Relaxed surfaces of BaSnAu2Se4 (P422)

Miller indices refer to the conventional cell with roughly a = 8.2 Å, c = 6.9 Å. A slab's termination, or an adsorbate's site, needn't be the most stable one. Unless it was free, the lattice is the bulk crystal's, which may come from another functional.

A (100) slab (8 Au, 4 Ba, 16 Se and 4 Sn atoms), relaxed in r2SCAN with the first 11 atoms held:
32
Lattice="6.9804 0 0 0 8.1324 0 0 0 30.9716" pbc="T T F"
Ba 0 0 13.464
Au 3.49 2.568 13.464
Sn 0 4.066 13.464
Au 3.49 5.564 13.464
Se 1.552 2.605 14.939
Se 5.428 5.527 14.939
Au 3.49 0 16.032
Se 5.428 1.475 16.069
Se 1.552 6.657 16.069
Sn 0 0 17.53
Ba 3.49 4.066 17.53
Au 3.49 0 7.9
Se 5.403 1.519 7.877
Se 1.578 6.613 7.877
Sn 0 0 9.209
Ba 3.49 4.066 9.738
Se 1.518 1.445 10.791
Se 5.463 6.688 10.791
Au 3.49 0 10.856
Se 5.446 2.573 12.014
Se 1.534 5.56 12.014
Au 3.49 0 19.023
Se 1.543 1.473 18.992
Se 5.438 6.659 18.992
Se 5.351 2.6 20.229
Se 1.63 5.532 20.229
Ba 0 0 21.568
Sn 0 4.066 21.644
Au 3.386 2.565 21.679
Au 3.594 5.567 21.679
Se 1.42 2.539 23.127
Se 5.561 5.593 23.127

A (310) slab (16 Au, 8 Ba, 32 Se and 8 Sn atoms), relaxed in r2SCAN with the first 34 atoms held:
64
Lattice="6.9804 0 0 0 25.717 0 0 0 29.801" pbc="T T F"
Sn 0 3.858 12.333
Sn 0 16.716 12.333
Au 3.49 15.295 12.807
Se 1.552 9.921 13.043
Se 5.428 22.797 13.052
Se 1.552 5.719 13.253
Se 5.428 18.569 13.271
Au 3.49 21.386 13.484
Ba 3.49 0 13.619
Ba 0 12.859 13.619
Au 3.49 4.331 13.754
Se 5.428 7.148 13.968
Se 1.552 19.998 13.985
Se 5.428 2.92 14.186
Se 1.552 15.796 14.195
Au 3.49 10.422 14.431
Sn 0 9.001 14.905
Sn 0 21.859 14.905
Au 3.49 7.58 15.379
Se 1.552 2.206 15.615
Se 5.428 15.082 15.624
Se 5.428 10.854 15.842
Se 1.552 23.721 15.825
Au 3.49 13.671 16.056
Ba 0 5.143 16.191
Ba 3.49 18.002 16.191
Au 3.49 22.333 16.326
Se 5.428 25.15 16.539
Se 1.552 12.283 16.557
Se 1.552 8.081 16.766
Se 5.428 20.922 16.758
Au 3.49 2.707 17.003
Sn 0 1.286 17.477
Sn 0 14.144 17.477
Se 1.453 25.25 7.685
Ba 0.309 2.358 8.719
Se 5.591 22.363 8.675
Au 3.438 25.711 9.037
Sn 0.041 24.258 9.607
Au 3.63 22.875 10.035
Se 5.571 4.619 10.316
Se 5.404 0.419 10.43
Se 1.48 17.682 10.484
Au 3.59 3.301 10.899
Ba 6.934 20.545 11.116
Se 5.483 14.833 11.435
Se 1.683 23.385 11.412
Se 1.628 1.967 11.499
Au 3.436 18.148 11.898
Au 3.472 25.642 17.94
Se 5.489 3.231 18.311
Se 5.388 7.498 18.261
Ba 3.459 10.285 18.443
Se 1.544 16.021 18.378
Au 3.38 6.182 18.706
Au 3.497 14.623 18.837
Se 1.342 4.919 19.201
Se 5.431 13.205 19.311
Se 1.553 0.504 19.387
Sn 6.846 6.78 20.276
Ba 3.399 3.068 20.575
Se 1.472 8.579 21.119
Au 3.373 7.102 21.536
Se 5.306 5.682 22.018

A (210) slab (12 Au, 6 Ba, 24 Se and 6 Sn atoms), relaxed in r2SCAN with the first 20 atoms held:
48
Lattice="6.9804 0 0 0 18.1847 0 0 0 28.8318" pbc="T T F"
Se 1.552 7.428 12.339
Se 5.428 8.944 12.844
Au 3.49 12.251 12.84
Au 3.49 6.125 13.031
Se 5.428 17.032 13.362
Ba 3.49 1.818 13.51
Sn 0 10.911 13.51
Se 5.428 4.789 13.658
Au 3.49 15.696 13.989
Au 3.49 9.571 14.18
Se 5.428 12.877 14.176
Se 1.552 14.393 14.681
Se 1.552 4.284 15.174
Ba 0 7.274 15.328
Sn 0 16.366 15.328
Se 1.552 10.264 15.483
Se 1.552 0.154 15.975
Se 5.428 1.67 16.481
Au 3.49 4.977 16.477
Au 3.49 17.036 16.668
Se 1.452 0.548 7.714
Ba 0.293 3.487 8.365
Au 3.437 1.182 8.994
Se 5.597 15.998 9.086
Se 5.593 5.954 9.631
Sn 0.043 18.004 9.754
Se 5.404 1.787 10.319
Au 3.611 4.714 10.367
Au 3.634 16.689 10.364
Se 1.641 3.486 11.153
Se 1.491 11.633 11.545
Sn 0.028 5.484 11.742
Se 1.687 17.383 11.658
Ba 6.93 14.53 11.761
Ba 3.468 12.707 16.836
Se 5.387 9.885 17.037
Sn 0.096 3.47 17.155
Se 5.42 15.633 17.258
Se 5.555 5.552 17.677
Au 3.381 8.641 17.661
Au 3.51 2.347 17.842
Se 1.345 7.462 18.333
Sn 6.853 9.46 19.13
Se 1.592 3.064 19.201
Se 1.476 11.362 19.712
Ba 3.463 5.851 19.913
Au 3.378 9.96 20.333
Se 5.315 8.628 21.014

A (110) slab (16 Au, 8 Ba, 32 Se and 8 Sn atoms), relaxed in r2SCAN with the first 20 atoms held:
64
Lattice="11.501 0 0 0 13.9609 0 0 0 27.301" pbc="T T F"
Au 1.816 3.49 11.834
Au 9.685 3.49 11.834
Au 1.816 10.471 11.834
Au 9.685 10.471 11.834
Se 8.616 1.552 12.852
Se 2.885 5.428 12.852
Se 8.616 8.533 12.852
Se 2.885 12.409 12.852
Ba 0 0 13.65
Ba 5.75 3.49 13.65
Ba 0 6.98 13.65
Ba 5.75 10.471 13.65
Se 2.885 1.552 14.449
Se 8.616 5.428 14.449
Se 2.885 8.533 14.449
Se 8.616 12.409 14.449
Au 1.816 3.49 15.467
Au 9.685 3.49 15.467
Au 1.816 10.471 15.467
Au 9.685 10.471 15.467
Ba 5.588 0.293 8.194
Se 8.544 1.456 8.629
Se 3.079 5.51 8.611
Se 8.746 8.4 8.612
Se 2.777 12.539 8.637
Ba 11.424 10.307 8.784
Au 7.704 10.389 9.555
Au 7.515 3.41 9.716
Au 3.95 3.518 9.7
Au 3.89 10.598 9.671
Se 6.57 12.311 10.573
Sn 3.228 6.897 10.705
Se 5.059 8.726 10.715
Sn 2.736 0.036 10.834
Sn 8.523 0.051 10.77
Se 0.737 1.594 10.767
Se 6.525 5.38 10.765
Se 10.665 5.439 10.774
Sn 8.58 6.927 10.76
Se 4.841 1.562 10.882
Se 1.028 8.364 10.874
Se 10.634 12.503 10.859
Se 10.473 1.384 16.427
Se 0.867 5.523 16.442
Se 6.66 8.543 16.419
Sn 2.978 7.031 16.531
Sn 8.765 7.017 16.467
Se 10.764 8.574 16.534
Se 0.836 12.419 16.527
Se 4.976 12.361 16.536
Sn 2.921 13.908 16.541
Se 6.442 1.746 16.586
Sn 8.273 13.877 16.596
Se 4.931 5.33 16.728
Au 7.611 3.618 17.63
Au 3.986 10.39 17.585
Au 7.551 10.498 17.601
Au 3.797 3.409 17.746
Ba 0.077 3.327 18.517
Se 2.755 1.419 18.689
Se 8.724 5.559 18.664
Se 2.957 8.436 18.672
Se 8.422 12.49 18.69
Ba 5.913 7.274 19.107
